Relaxed point defects in AsSb2Y6Te6Cs3 (P-31m)

Each is one defect in a periodic cell, named by the atoms that it adds and removes. Nearby atoms may have rearranged, and its site needn't be the most stable one. Unless it was free, the lattice is the bulk crystal's, which may come from another functional.

One Te vacancy (As3Cs9Sb6Te17Y18, charge +2), relaxed in r2SCAN+rVV10:
53
Lattice="-11.4487 -6.6099 0 0 -13.2198 0 -7.6325 0 12.4187" pbc="T T T"
Sb -11.456 -15.431 0.016
As -7.627 -13.22 0.021
Sb -11.454 -11.009 0.016
As -3.833 -6.61 0.038
Sb -7.623 -8.778 0.06
Sb -7.612 -4.452 0.074
Y -4.941 -8.904 1.564
Y -9.226 -6.613 1.555
Y -4.938 -4.313 1.571
Y -8.87 -15.361 1.738
Y -5.178 -13.22 1.746
Y -8.871 -11.083 1.74
Y -1.348 -6.614 1.732
Y -1.245 -2.153 1.749
Y -1.247 -11.069 1.753
Te -2.576 -13.22 3.447
Te -6.322 -10.918 3.449
Te -10.127 -17.667 3.455
Te -6.322 -15.52 3.454
Te -10.2 -13.222 3.466
Te -10.118 -8.78 3.463
Te -2.608 -8.808 3.467
Te -2.602 -4.427 3.478
Cs -15.254 -17.652 6.231
Cs -11.457 -15.442 6.196
Cs -7.605 -13.22 6.185
Cs -11.458 -11.001 6.198
Cs -15.243 -8.788 6.229
Cs -7.615 -8.799 6.223
Cs -11.483 -6.612 6.228
Cs -7.621 -4.427 6.215
Cs -15.253 -13.222 6.27
Te -8.902 -10.983 8.942
Te -8.907 -2.236 8.938
Te -16.543 -15.443 8.99
Te -12.701 -13.222 8.975
Te -16.547 -10.993 8.987
Te -12.732 -8.843 8.986
Te -16.517 -6.608 8.988
Te -8.873 -6.609 8.979
Te -12.737 -4.376 8.988
Y -10.081 -13.216 10.604
Y -17.842 -17.669 10.675
Y -14.04 -15.35 10.695
Y -17.731 -13.217 10.73
Y -14.042 -11.083 10.696
Y -17.846 -8.764 10.673
Y -10.192 -8.748 10.664
Y -13.912 -6.611 10.706
Y -10.193 -4.466 10.665
Sb -11.415 -15.367 12.38
As -7.7 -13.222 12.384
Sb -11.415 -11.074 12.374

One As vacancy (As2Cs9Sb6Te18Y18, charge +3), relaxed in r2SCAN+rVV10:
53
Lattice="-11.4487 -6.6099 0 0 -13.2198 0 -7.6325 0 12.4187" pbc="T T T"
Sb -7.668 -17.644 -0.001
As -7.632 -13.216 -0.001
Sb -3.777 -11.039 -0.001
Sb 0 -8.848 0
Y -8.857 -15.341 1.744
Y -5.182 -13.221 1.739
Y -8.859 -11.097 1.74
Y -5.059 -8.76 1.691
Y -1.343 -6.613 1.7
Y -5.055 -4.467 1.7
Y -1.38 -10.823 1.918
Y -8.686 -6.608 1.913
Y -1.384 -2.4 1.914
Te -10.195 -17.662 3.37
Te -2.494 -13.218 3.358
Te -10.198 -8.767 3.362
Te -6.335 -15.459 3.453
Te -10.22 -13.217 3.451
Te -6.341 -10.985 3.451
Te -2.597 -8.733 3.534
Te -6.266 -6.614 3.528
Te -2.588 -4.487 3.536
Cs -11.384 -15.463 6.206
Cs -7.636 -13.221 6.201
Cs -3.823 -11.103 6.205
Cs -11.384 -10.97 6.207
Cs -7.701 -8.858 6.205
Cs -15.26 -8.725 6.208
Cs -11.447 -6.608 6.214
Cs -3.818 -6.61 6.204
Cs -7.701 -4.367 6.206
Te -16.496 -15.343 8.882
Te -12.816 -13.213 8.886
Te -16.487 -11.096 8.882
Te -12.744 -8.845 8.965
Te -8.863 -6.612 8.968
Te -12.75 -4.369 8.964
Te -8.89 -2.167 9.044
Te -8.885 -11.063 9.057
Te -16.592 -6.609 9.059
Y -17.7 -17.431 10.506
Y -10.398 -13.223 10.504
Y -17.706 -9.005 10.499
Y -14.028 -15.361 10.717
Y -17.741 -13.215 10.718
Y -14.026 -11.069 10.726
Y -10.226 -8.732 10.675
Y -13.902 -6.609 10.676
Y -10.227 -4.488 10.672
Sb -15.308 -8.79 12.415
As -11.452 -6.613 12.417
Sb -7.636 -4.371 12.417
Sb -11.415 -2.185 12.417

One As vacancy (As2Cs9Sb6Te18Y18, charge +1), relaxed in r2SCAN+rVV10:
53
Lattice="-11.4487 -6.6099 0 0 -13.2198 0 -7.6325 0 12.4187" pbc="T T T"
Sb -3.802 -15.412 0.002
As -7.631 -13.216 0.006
Sb -0.001 -4.389 0
Y -8.864 -15.356 1.733
Y -5.169 -13.218 1.731
Y -8.864 -11.087 1.732
Y -5.055 -8.752 1.694
Y -1.345 -6.614 1.696
Y -5.058 -4.47 1.698
Y -1.295 -10.979 1.801
Y -8.861 -6.611 1.797
Y -1.297 -2.253 1.805
Te -10.175 -17.63 3.431
Te -2.533 -13.219 3.425
Te -10.172 -8.804 3.429
Te -6.339 -15.449 3.455
Te -10.208 -13.221 3.451
Te -6.342 -10.989 3.458
Te -2.545 -8.806 3.469
Te -6.359 -6.608 3.47
Te -2.55 -4.418 3.465
Cs -11.405 -15.45 6.208
Cs -7.637 -13.22 6.206
Cs -3.822 -11.061 6.207
Cs -11.421 -10.994 6.207
Cs -15.262 -8.767 6.209
Cs -7.665 -8.833 6.208
Cs -11.446 -6.611 6.21
Cs -3.819 -6.61 6.204
Cs -7.679 -4.378 6.208
Te -16.539 -15.414 8.949
Te -16.537 -11.022 8.948
Te -12.725 -13.225 8.951
Te -8.907 -11.02 8.99
Te -12.742 -8.839 8.96
Te -16.553 -6.609 8.991
Te -8.876 -6.61 8.964
Te -12.745 -4.38 8.961
Te -8.91 -2.198 8.982
Y -17.785 -17.578 10.614
Y -10.221 -13.217 10.618
Y -17.791 -8.851 10.613
Y -14.03 -15.361 10.719
Y -17.739 -13.216 10.719
Y -14.029 -11.077 10.722
Y -10.221 -8.742 10.685
Y -13.916 -6.609 10.686
Y -10.22 -4.473 10.682
Sb -15.283 -17.636 12.416
Sb -11.435 -11.023 12.417
Sb -15.283 -8.807 12.416
Sb -7.635 -8.83 12.415
As -11.454 -6.611 12.41

One As vacancy (As2Cs9Sb6Te18Y18, charge +2, atomic moments summing to 0.3 μB), relaxed in r2SCAN+rVV10:
53
Lattice="-11.4487 -6.6099 0 0 -13.2198 0 -7.6325 0 12.4187" pbc="T T T"
As -7.631 -13.217 0.001
Sb -3.793 -11.029 0
Sb -0.002 -4.384 -0.001
Sb -3.795 -2.192 -0.001
Y -8.861 -15.348 1.738
Y -5.175 -13.222 1.732
Y -8.862 -11.092 1.734
Y -5.057 -8.756 1.695
Y -1.344 -6.615 1.701
Y -5.057 -4.467 1.699
Y -8.786 -6.609 1.845
Y -1.338 -2.319 1.847
Y -1.331 -10.908 1.85
Te -10.182 -17.642 3.404
Te -10.212 -13.218 3.448
Te -2.517 -13.219 3.39
Te -6.342 -10.991 3.448
Te -10.187 -8.792 3.394
Te -6.339 -15.453 3.451
Te -2.569 -8.777 3.497
Te -6.322 -6.608 3.491
Te -2.569 -4.447 3.494
Cs -11.399 -15.453 6.208
Cs -7.638 -13.22 6.202
Cs -3.822 -11.078 6.207
Cs -11.406 -10.986 6.209
Cs -15.262 -8.75 6.21
Cs -7.679 -8.843 6.208
Cs -11.446 -6.609 6.214
Cs -3.817 -6.61 6.212
Cs -7.685 -4.376 6.208
Te -16.512 -15.384 8.92
Te -12.762 -13.218 8.921
Te -16.516 -11.052 8.917
Te -8.901 -11.04 9.021
Te -12.742 -8.841 8.965
Te -16.568 -6.609 9.027
Te -8.871 -6.61 8.97
Te -12.746 -4.376 8.965
Te -8.902 -2.186 9.013
Y -17.749 -17.509 10.567
Y -10.3 -13.221 10.571
Y -17.752 -8.921 10.566
Y -14.025 -15.359 10.716
Y -17.738 -13.215 10.714
Y -14.028 -11.073 10.721
Y -10.223 -8.737 10.681
Y -13.909 -6.609 10.682
Y -10.224 -4.48 10.679
Sb -15.289 -17.637 12.417
Sb -15.291 -8.8 12.417
Sb -7.633 -8.835 12.417
As -11.453 -6.612 12.415

One Sb vacancy (As3Cs9Sb5Te18Y18, charge +3), relaxed in r2SCAN+rVV10:
53
Lattice="-11.4487 -6.6099 0 0 -13.2198 0 -7.6325 0 12.4187" pbc="T T T"
As -7.623 -13.212 -0.001
Sb -11.447 -11.066 0.001
Sb -3.82 -2.204 0.02
Y -5.143 -13.198 1.722
Y -8.85 -11.059 1.737
Y -5.073 -8.749 1.73
Y -8.974 -6.636 1.73
Y -5.085 -4.474 1.717
Y -1.225 -2.17 1.72
Y -8.636 -15.322 1.81
Y -1.324 -11.301 1.811
Y -1.492 -6.424 1.816
Te -10.191 -17.507 3.293
Te -10.264 -13.284 3.303
Te -2.433 -8.86 3.297
Te -6.281 -15.429 3.509
Te -2.581 -13.286 3.513
Te -6.337 -10.998 3.463
Te -10.171 -8.84 3.464
Te -6.388 -6.609 3.456
Te -2.584 -4.337 3.514
Cs -11.441 -15.424 6.183
Cs -7.726 -13.166 6.208
Cs -11.378 -11.059 6.206
Cs -3.821 -10.922 6.21
Cs -7.632 -8.816 6.232
Cs -3.82 -6.725 6.207
Cs -11.356 -6.555 6.207
Cs -7.715 -4.451 6.206
Cs -3.817 -2.202 6.212
Te -16.504 -10.946 8.902
Te -12.808 -8.81 8.899
Te -16.499 -6.676 8.903
Te -12.698 -13.212 8.956
Te -12.743 -4.382 8.955
Te -8.911 -2.229 8.951
Te -16.652 -15.47 9.123
Te -8.899 -10.903 9.109
Te -8.817 -6.68 9.118
Y -17.767 -17.911 10.603
Y -17.591 -13.031 10.603
Y -10.452 -8.715 10.599
Y -14.009 -15.352 10.683
Y -10.112 -13.244 10.679
Y -14 -11.073 10.694
Y -17.858 -8.775 10.694
Y -13.937 -6.58 10.696
Y -10.229 -4.449 10.683
Sb -15.313 -17.601 12.416
Sb -11.402 -10.993 12.414
Sb -15.265 -8.811 12.394
As -11.459 -6.604 12.417
As -7.635 -0.014 12.416

One Sb vacancy (As3Cs9Sb5Te18Y18, charge +1), relaxed in r2SCAN+rVV10:
53
Lattice="-11.4487 -6.6099 0 0 -13.2198 0 -7.6325 0 12.4187" pbc="T T T"
Sb -3.822 -15.423 0.002
Sb -3.798 -11.006 -0.001
As -0.001 -0.001 -0.001
Y -8.82 -15.349 1.716
Y -5.154 -13.211 1.716
Y -8.863 -11.081 1.725
Y -1.251 -11.14 1.722
Y -5.057 -8.746 1.722
Y -8.985 -6.618 1.722
Y -1.386 -6.573 1.721
Y -5.066 -4.47 1.714
Y -1.232 -2.156 1.716
Te -10.18 -17.561 3.392
Te -10.229 -13.254 3.388
Te -2.554 -13.216 3.448
Te -2.485 -8.845 3.386
Te -6.367 -15.427 3.45
Te -6.343 -10.996 3.457
Te -10.165 -8.84 3.461
Te -6.385 -6.606 3.454
Te -2.533 -4.399 3.452
Cs -11.442 -15.425 6.2
Cs -7.69 -13.185 6.21
Cs -11.407 -11.043 6.208
Cs -3.825 -10.967 6.208
Cs -15.263 -8.812 6.208
Cs -7.634 -8.814 6.219
Cs -3.816 -6.673 6.21
Cs -11.405 -6.586 6.203
Cs -7.674 -4.423 6.209
Te -16.602 -15.454 9.026
Te -12.696 -13.216 8.955
Te -16.549 -11.011 8.966
Te -8.905 -10.951 9.017
Te -12.72 -8.827 8.961
Te -16.535 -6.606 8.966
Te -8.853 -6.646 9.03
Te -12.743 -4.384 8.96
Te -8.917 -2.223 8.955
Y -17.836 -17.74 10.696
Y -14.03 -15.35 10.691
Y -17.695 -13.177 10.694
Y -10.1 -13.221 10.689
Y -14.015 -11.075 10.699
Y -17.85 -8.761 10.698
Y -10.267 -8.734 10.694
Y -13.927 -6.599 10.7
Y -10.22 -4.463 10.69
Sb -15.281 -17.62 12.416
As -15.266 -13.219 12.417
Sb -15.266 -8.811 12.412
As -11.453 -6.607 12.417
Sb -7.633 -4.428 12.416

One Sb vacancy (As3Cs9Sb5Te18Y18, charge +2, atomic moments summing to 0.3 μB), relaxed in r2SCAN+rVV10:
53
Lattice="-11.4487 -6.6099 0 0 -13.2198 0 -7.6325 0 12.4187" pbc="T T T"
Sb 0 -4.435 0.001
Sb -3.821 -2.205 0.013
Y -5.153 -13.209 1.721
Y -8.853 -11.067 1.732
Y -5.068 -8.746 1.727
Y -8.977 -6.629 1.727
Y -5.076 -4.473 1.717
Y -1.23 -2.158 1.719
Y -8.746 -15.335 1.753
Y -1.279 -11.207 1.758
Y -1.431 -6.511 1.76
Te -2.467 -8.853 3.347
Te -10.178 -17.543 3.35
Te -10.243 -13.258 3.353
Te -6.342 -15.431 3.475
Te -2.565 -13.237 3.473
Te -6.335 -10.996 3.461
Te -10.17 -8.841 3.461
Te -6.389 -6.605 3.46
Te -2.552 -4.377 3.472
Cs -11.441 -15.426 6.194
Cs -7.71 -13.174 6.207
Cs -11.395 -11.049 6.207
Cs -3.82 -10.945 6.209
Cs -7.632 -8.814 6.22
Cs -3.819 -6.704 6.208
Cs -11.379 -6.567 6.206
Cs -7.691 -4.438 6.205
Cs -3.817 -2.203 6.208
Te -16.537 -10.988 8.941
Te -12.75 -8.818 8.937
Te -16.518 -6.627 8.947
Te -12.697 -13.214 8.956
Te -12.745 -4.382 8.952
Te -8.909 -2.233 8.953
Te -16.616 -15.461 9.07
Te -8.911 -10.938 9.056
Te -8.837 -6.655 9.067
Y -17.811 -17.809 10.658
Y -14.015 -15.353 10.688
Y -10.107 -13.239 10.682
Y -17.652 -13.116 10.659
Y -14.012 -11.074 10.693
Y -17.852 -8.765 10.695
Y -10.343 -8.725 10.655
Y -13.927 -6.589 10.698
Y -10.228 -4.456 10.686
Sb -15.294 -17.613 12.416
As -15.261 -13.216 12.417
Sb -11.421 -11.004 12.414
Sb -15.263 -8.81 12.401
As -11.453 -6.607 12.417
As -7.634 -0.007 12.416

One Cs vacancy (As3Cs8Sb6Te18Y18, charge -1), relaxed in r2SCAN+rVV10:
53
Lattice="-11.4487 -6.6099 0 0 -13.2198 0 -7.6325 0 12.4187" pbc="T T T"
Sb -3.817 -2.207 0.019
Y -8.872 -15.367 1.713
Y -5.172 -13.219 1.721
Y -8.872 -11.101 1.745
Y -1.231 -11.081 1.715
Y -5.034 -8.752 1.739
Y -8.989 -6.606 1.74
Y -1.341 -6.625 1.714
Y -5.054 -4.488 1.722
Y -1.223 -2.139 1.718
Te -10.184 -17.575 3.436
Te -6.344 -15.451 3.444
Te -10.218 -13.267 3.436
Te -2.57 -13.224 3.442
Te -2.487 -8.84 3.438
Te -2.526 -4.388 3.437
Te -6.345 -11.012 3.486
Te -10.174 -8.839 3.487
Te -6.377 -6.609 3.483
Cs -15.15 -17.561 6.203
Cs -15.137 -13.297 6.204
Cs -7.755 -13.296 6.206
Cs -11.45 -11.156 6.207
Cs -7.628 -8.816 6.219
Cs -11.446 -6.468 6.203
Cs -7.755 -4.338 6.203
Cs -3.808 -2.208 6.19
Te -16.552 -11.003 8.922
Te -12.721 -8.831 8.922
Te -16.517 -6.6 8.924
Te -16.549 -15.448 8.964
Te -12.67 -13.259 8.972
Te -8.918 -10.995 8.963
Te -8.878 -6.61 8.969
Te -12.71 -4.348 8.973
Te -8.955 -2.221 8.968
Y -17.843 -17.702 10.687
Y -14.02 -15.358 10.692
Y -17.722 -13.214 10.686
Y -10.102 -13.227 10.694
Y -14.022 -11.098 10.667
Y -17.859 -8.745 10.666
Y -10.222 -8.746 10.687
Y -13.905 -6.599 10.666
Y -10.215 -4.462 10.694
As -15.264 -13.215 12.414
Sb -19.069 -11.016 12.411
Sb -11.454 -11.016 12.413
Sb -15.264 -8.818 12.412
Sb -7.631 -8.816 12.389
As -19.073 -6.616 12.413
As -11.453 -6.616 12.413
Sb -15.262 -4.42 12.412

One Y vacancy (As3Cs9Sb6Te18Y17, charge -3), relaxed in r2SCAN+rVV10:
53
Lattice="-11.4487 -6.6099 0 0 -13.2198 0 -7.6325 0 12.4187" pbc="T T T"
Sb -3.803 -11.003 0.009
Sb -7.637 -8.8 0.017
Sb -7.628 -4.41 0.012
Sb -3.807 -2.213 0.007
Y -8.883 -15.437 1.746
Y -5.172 -13.22 1.68
Y -1.138 -11.131 1.723
Y -8.883 -11.003 1.743
Y -5.101 -8.717 1.732
Y -1.354 -6.613 1.724
Y -5.101 -4.511 1.737
Y -1.138 -2.095 1.722
Te -10.194 -13.218 3.424
Te -2.579 -13.22 3.447
Te -2.52 -8.854 3.42
Te -2.522 -4.367 3.419
Te -10.167 -17.573 3.475
Te -6.33 -15.417 3.462
Te -6.335 -11.026 3.465
Te -10.168 -8.869 3.473
Te -6.263 -6.615 3.509
Cs -7.643 -8.779 6.146
Cs -11.393 -6.607 6.13
Cs -7.648 -4.44 6.149
Cs -15.256 -17.603 6.197
Cs -11.465 -15.386 6.205
Cs -15.179 -13.219 6.219
Cs -7.664 -13.216 6.205
Cs -11.472 -11.049 6.206
Cs -15.241 -8.83 6.2
Te -8.904 -10.974 8.936
Te -12.73 -8.804 8.94
Te -16.518 -6.605 8.942
Te -12.732 -4.405 8.94
Te -8.906 -2.238 8.937
Te -16.567 -15.452 8.95
Te -12.723 -13.209 8.971
Te -16.565 -10.98 8.953
Te -8.879 -6.609 8.958
Y -14.046 -15.381 10.722
Y -17.708 -13.218 10.697
Y -10.11 -13.216 10.686
Y -14.047 -11.049 10.73
Y -10.225 -8.754 10.692
Y -10.227 -4.463 10.692
Y -17.835 -17.746 10.774
Y -17.834 -8.693 10.762
Y -13.96 -6.609 10.756
As -7.746 -13.217 12.325
As -15.27 -13.215 12.417
Sb -7.634 -8.804 12.399
As -11.443 -6.609 12.403
Sb -7.634 -4.413 12.398

One interstitial Te atom (As3Cs9Sb6Te19Y18, charge -2), loosely relaxed in r2SCAN+rVV10:
55
Lattice="-11.4487 -6.6099 0 0 -13.2198 0 -7.6325 0 12.4187" pbc="T T T"
Y -8.832 -15.258 1.545
Y -8.813 -11.186 1.541
Y -5.285 -13.226 1.576
Y -5.054 -8.771 1.7
Y -1.333 -6.616 1.692
Y -5.062 -4.453 1.698
Y -1.179 -11.144 1.831
Y -9.013 -6.61 1.81
Y -1.187 -2.083 1.86
Te -9.895 -17.125 3.435
Te -6.344 -15.449 3.38
Te -10.218 -13.218 3.366
Te -3.057 -13.21 3.408
Te -6.351 -10.992 3.374
Te -9.911 -9.357 3.444
Te -2.527 -8.828 3.447
Te -6.371 -6.61 3.443
Te -2.542 -4.407 3.444
Te -11.353 -6.651 3.585
Cs -7.645 -13.219 6.106
Cs -11.463 -15.392 6.188
Cs -11.493 -11.049 6.192
Cs -3.832 -10.998 6.168
Cs -7.63 -8.79 6.179
Cs -3.816 -6.614 6.191
Cs -7.616 -4.417 6.187
Cs -3.816 -2.213 6.159
Cs -11.49 -6.585 6.789
Te -16.552 -15.437 8.929
Te -12.705 -13.215 8.948
Te -16.541 -10.985 8.935
Te -8.929 -10.991 8.909
Te -16.504 -6.61 8.909
Te -8.925 -2.226 8.917
Te -12.767 -8.885 8.986
Te -8.839 -6.605 9.003
Te -12.775 -4.312 9.001
Y -17.858 -17.71 10.674
Y -14.031 -15.356 10.692
Y -17.744 -13.216 10.678
Y -10.08 -13.22 10.69
Y -14.021 -11.072 10.702
Y -10.212 -8.778 10.72
Y -17.86 -8.731 10.679
Y -13.939 -6.607 10.715
Y -10.211 -4.449 10.73
As -15.259 -13.213 12.283
As -7.628 -13.217 12.309
Sb -15.276 -17.643 12.383
Sb -11.419 -11.014 12.402
Sb -15.269 -8.789 12.389
Sb -7.649 -8.831 12.375
As -11.451 -6.607 12.401
Sb -7.648 -4.392 12.379
Sb -11.429 -2.2 12.397

One interstitial As atom (As4Cs9Sb6Te18Y18, charge +1), relaxed in r2SCAN+rVV10:
55
Lattice="-11.4487 -6.6099 0 0 -13.2198 0 -7.6325 0 12.4187" pbc="T T T"
Sb -11.438 -15.445 0.026
Sb -3.831 -15.402 0.004
As -7.61 -13.218 0.011
Sb -11.446 -11.015 0.023
Sb -3.824 -11.022 0.013
As -3.832 -6.61 0.019
Y -9.057 -6.606 1.428
Y -8.813 -15.308 1.684
Y -8.839 -11.127 1.706
Y -1.281 -11.104 1.703
Y -5.043 -8.778 1.706
Y -1.355 -6.624 1.735
Y -5.033 -4.428 1.693
Y -1.283 -2.139 1.701
Y -5.156 -13.218 1.765
Te -10.202 -17.474 3.486
Te -6.347 -15.458 3.469
Te -10.199 -13.236 3.451
Te -2.544 -13.227 3.478
Te -6.358 -10.976 3.471
Te -10.259 -8.993 3.495
Te -2.54 -8.855 3.46
Te -2.538 -4.404 3.453
Te -6.189 -6.575 3.571
As -8.881 -6.606 4.107
Cs -15.27 -17.63 6.224
Cs -11.475 -15.391 6.247
Cs -7.647 -13.219 6.213
Cs -11.481 -11.066 6.242
Cs -15.249 -8.836 6.22
Cs -15.189 -13.231 6.28
Cs -7.574 -8.909 6.33
Cs -11.554 -6.617 6.344
Cs -7.57 -4.29 6.345
Te -16.536 -15.437 8.996
Te -12.691 -13.216 8.992
Te -16.527 -11.008 8.999
Te -8.947 -10.998 8.981
Te -12.731 -8.86 8.993
Te -16.518 -6.62 8.961
Te -8.874 -6.611 8.999
Te -12.737 -4.365 8.993
Te -8.948 -2.212 8.991
Y -17.859 -17.682 10.664
Y -14.021 -15.34 10.697
Y -17.743 -13.22 10.716
Y -10.119 -13.213 10.695
Y -14.021 -11.092 10.707
Y -17.861 -8.766 10.671
Y -10.21 -8.742 10.715
Y -13.91 -6.614 10.685
Y -10.213 -4.477 10.715
Sb -15.253 -17.605 12.389
As -7.698 -13.227 12.375
Sb -15.261 -8.841 12.403

One interstitial As atom (As4Cs9Sb6Te18Y18, charge +3), relaxed in r2SCAN+rVV10:
55
Lattice="-11.4487 -6.6099 0 0 -13.2198 0 -7.6325 0 12.4187" pbc="T T T"
Sb -11.444 -15.412 0.03
Sb -3.807 -15.404 0.025
As -7.625 -13.154 0.007
Sb -11.447 -11.014 0.036
Sb -7.642 -8.844 -0.001
As -3.763 -6.621 0.012
Sb -7.642 -4.426 0.16
Y -9.205 -6.863 1.641
Y -8.918 -15.069 1.663
Y -5.119 -13.116 1.676
Y -1.336 -11.088 1.652
Y -4.986 -8.825 1.652
Y -4.771 -4.511 1.671
Y -8.869 -11.052 1.768
Y -1.313 -6.62 1.766
Y -1.27 -2.157 1.767
As -7.653 -4.428 2.838
Te -2.532 -8.864 3.447
Te -10.343 -17.689 3.472
Te -6.246 -15.259 3.489
Te -10.195 -13.189 3.538
Te -2.568 -13.194 3.463
Te -6.324 -10.958 3.461
Te -10.207 -8.87 3.549
Te -6.359 -6.782 3.455
Te -2.501 -4.415 3.55
Cs -15.271 -17.632 6.25
Cs -11.487 -15.459 6.257
Cs -15.285 -13.29 6.263
Cs -7.58 -13.161 6.274
Cs -11.448 -11.019 6.284
Cs -15.225 -8.761 6.273
Cs -7.614 -8.848 6.292
Cs -11.506 -6.608 6.298
Cs -7.63 -4.382 6.269
Te -12.713 -13.222 8.972
Te -16.555 -10.992 8.956
Te -8.929 -10.999 8.987
Te -12.707 -8.834 8.992
Te -8.871 -6.592 8.968
Te -8.928 -2.225 8.952
Te -16.534 -15.494 9.084
Te -16.481 -6.57 9.08
Te -12.792 -4.377 9.083
Y -17.937 -17.704 10.719
Y -13.997 -15.273 10.72
Y -17.749 -13.188 10.69
Y -10.112 -13.243 10.653
Y -14.047 -11.059 10.651
Y -17.869 -8.779 10.67
Y -10.17 -8.724 10.667
Y -13.863 -6.68 10.724
Y -10.187 -4.457 10.69
Sb -11.449 -11.012 12.333
As -7.699 -0.044 12.405

One interstitial As atom (As4Cs9Sb6Te18Y18, charge -1), loosely relaxed in r2SCAN+rVV10:
55
Lattice="-11.4487 -6.6099 0 0 -13.2198 0 -7.6325 0 12.4187" pbc="T T T"
Sb -3.847 -15.439 -0.001
As -7.635 -13.209 0.021
Sb -7.641 -8.802 0.047
Sb -0.028 -4.407 0.043
As -1.021 -0.608 -0.001
Y -1.078 -11.311 1.567
Y -8.861 -15.375 1.726
Y -5.153 -13.23 1.72
Y -8.871 -11.09 1.719
Y -5.002 -8.798 1.692
Y -1.334 -6.682 1.691
Y -5.054 -4.48 1.686
Y -8.723 -6.661 2.036
Y -1.352 -2.388 2.013
Te -2.474 -8.953 3.366
Te -6.332 -15.463 3.452
Te -10.2 -13.234 3.454
Te -2.583 -13.238 3.522
Te -6.346 -11.011 3.457
Te -10.165 -8.872 3.537
Te -6.173 -6.633 3.548
Te -2.616 -4.583 3.541
Te -10.126 -17.605 3.553
Cs -11.507 -15.425 6.185
Cs -15.257 -13.223 6.201
Cs -7.624 -13.25 6.177
Cs -11.495 -11.044 6.214
Cs -3.809 -10.975 6.18
Cs -15.273 -8.85 6.235
Cs -7.594 -8.788 6.206
Cs -11.467 -6.582 6.242
Cs -7.569 -4.411 6.237
Te -16.466 -15.239 8.868
Te -12.898 -13.198 8.878
Te -8.94 -10.972 8.881
Te -16.498 -6.586 8.88
Te -8.956 -2.23 8.871
Te -16.605 -10.875 9.047
Te -12.74 -8.823 8.964
Te -8.884 -6.593 8.962
Te -12.755 -4.368 8.964
Y -17.747 -17.433 10.379
Y -10.36 -13.189 10.405
Y -14.035 -15.352 10.731
Y -17.749 -13.142 10.723
Y -14.08 -11.034 10.727
Y -10.214 -8.74 10.697
Y -13.934 -6.599 10.697
Y -10.225 -4.456 10.691
Y -17.991 -8.512 10.844
As -18.004 -19.189 12.417
Sb -15.241 -17.611 12.417
Sb -11.441 -11.031 12.371
Sb -7.607 -8.809 12.37
As -11.452 -6.622 12.397

One interstitial As atom (As4Cs9Sb6Te18Y18, charge +2, atomic moments summing to 0.6 μB), loosely relaxed in r2SCAN+rVV10:
55
Lattice="-11.4487 -6.6099 0 0 -13.2198 0 -7.6325 0 12.4187" pbc="T T T"
Sb -11.453 -11.027 0.032
Sb -7.638 -8.838 0.004
Sb -0.032 -8.787 0.007
As -3.769 -6.642 0.013
Sb -3.835 -2.235 0.044
As -0.025 -0.041 0.012
Sb -7.633 -17.59 0.085
Y -5.116 -13.095 1.608
Y -9 -15.078 1.658
Y -1.312 -11.102 1.686
Y -5.009 -8.833 1.703
Y -9.088 -6.794 1.743
Y -8.873 -11.056 1.756
Y -1.334 -6.614 1.779
Y -4.858 -4.631 1.755
Y -1.266 -2.161 1.756
As -7.566 -4.033 2.714
Te -10.369 -17.766 3.497
Te -6.123 -15.163 3.506
Te -2.594 -13.222 3.454
Te -6.341 -11.022 3.455
Te -10.209 -8.887 3.526
Te -2.519 -8.864 3.454
Te -6.349 -6.853 3.486
Te -10.212 -13.178 3.554
Te -2.509 -4.406 3.559
Cs -15.274 -17.628 6.234
Cs -11.474 -15.478 6.248
Cs -15.281 -13.296 6.244
Cs -7.623 -4.411 6.194
Cs -7.601 -13.171 6.305
Cs -11.455 -11.009 6.292
Cs -7.644 -8.888 6.28
Cs -15.197 -8.772 6.314
Cs -11.522 -6.65 6.289
Te -16.56 -10.986 8.942
Te -16.553 -15.481 9.042
Te -12.698 -13.223 8.965
Te -8.933 -11.01 9
Te -12.724 -8.834 9.001
Te -8.878 -6.591 8.952
Te -8.919 -2.243 8.954
Te -16.472 -6.561 9.088
Te -12.776 -4.387 9.053
Y -17.934 -17.697 10.731
Y -14.007 -15.287 10.701
Y -10.102 -13.273 10.689
Y -17.751 -13.188 10.674
Y -14.055 -11.071 10.66
Y -17.862 -8.767 10.699
Y -10.186 -8.721 10.666
Y -13.854 -6.67 10.739
Y -10.201 -4.465 10.705
Sb -11.429 -11.002 12.329
As -15.272 -13.16 12.405

One interstitial Sb atom (As3Cs9Sb7Te18Y18, charge +1), relaxed in r2SCAN+rVV10:
55
Lattice="-11.4487 -6.6099 0 0 -13.2198 0 -7.6325 0 12.4187" pbc="T T T"
Sb -11.44 -15.444 0.013
Sb -3.832 -15.405 0.003
As -7.611 -13.217 0.011
Sb -11.449 -11.018 0.008
Sb -3.827 -11.016 0.012
As -3.829 -6.609 0.006
Y -9.097 -6.59 1.362
Y -8.819 -15.302 1.678
Y -8.847 -11.135 1.701
Y -1.293 -11.096 1.694
Y -5.034 -8.771 1.705
Y -1.352 -6.624 1.728
Y -5.024 -4.43 1.689
Y -1.292 -2.148 1.693
Y -5.155 -13.217 1.764
Te -10.203 -13.237 3.445
Te -2.534 -4.41 3.444
Te -10.251 -17.402 3.473
Te -6.348 -15.459 3.457
Te -2.54 -13.227 3.469
Te -6.359 -10.971 3.458
Te -10.312 -9.076 3.493
Te -2.535 -8.854 3.453
Te -6.038 -6.569 3.615
Sb -8.86 -6.621 4.211
Cs -7.659 -13.219 6.199
Cs -3.819 -11.013 6.212
Cs -15.244 -8.846 6.207
Cs -11.481 -15.384 6.255
Cs -15.145 -13.232 6.312
Cs -11.492 -11.083 6.255
Cs -7.508 -9.012 6.38
Cs -11.659 -6.622 6.389
Cs -7.51 -4.197 6.389
Te -16.521 -6.621 8.949
Te -16.519 -15.438 9.005
Te -12.69 -13.214 9.011
Te -16.515 -11.004 9.012
Te -8.953 -11.005 8.991
Te -12.741 -8.872 9.004
Te -8.876 -6.611 8.971
Te -12.748 -4.35 9.004
Te -8.959 -2.202 8.998
Y -17.859 -17.683 10.66
Y -14.018 -15.332 10.714
Y -17.752 -13.223 10.708
Y -10.131 -13.212 10.705
Y -14.023 -11.095 10.727
Y -17.864 -8.764 10.668
Y -10.209 -8.735 10.709
Y -13.913 -6.614 10.686
Y -10.214 -4.483 10.707
Sb -15.251 -17.602 12.389
As -7.72 -13.226 12.361
Sb -15.268 -8.833 12.411
